Relaxed crystal structures

BiOF (Pbcm), relaxed in HSE06:
{"group": "Pbcm", "cell": {"a": 6.263, "b": 5.396, "c": 5.332}, "sites": [["Bi", "4d", 0.2028, 0.9769, 0.25], ["O", "4c", 0.003, 0.25, 0], ["F", "4d", 0.6469, 0.0657, 0.25]]}

ThO2 (P4/nmm), relaxed in HSE06:
{"group": "P4/nmm", "origin": 2, "cell": {"a": 3.742, "c": 5.908}, "sites": [["Th", "2c", 0.25, 0.25, 0.2385], ["O", "2a", 0.75, 0.25, 0], ["O", "2c", 0.25, 0.25, 0.6239]]}

TlCN (P4/nmm), relaxed in HSE06:
{"group": "P4/nmm", "origin": 2, "cell": {"a": 5.247, "c": 4.661}, "sites": [["Tl", "2a", 0.75, 0.25, 0], ["C", "2c", 0.25, 0.25, 0.4023], ["N", "2c", 0.25, 0.25, 0.6528]]}
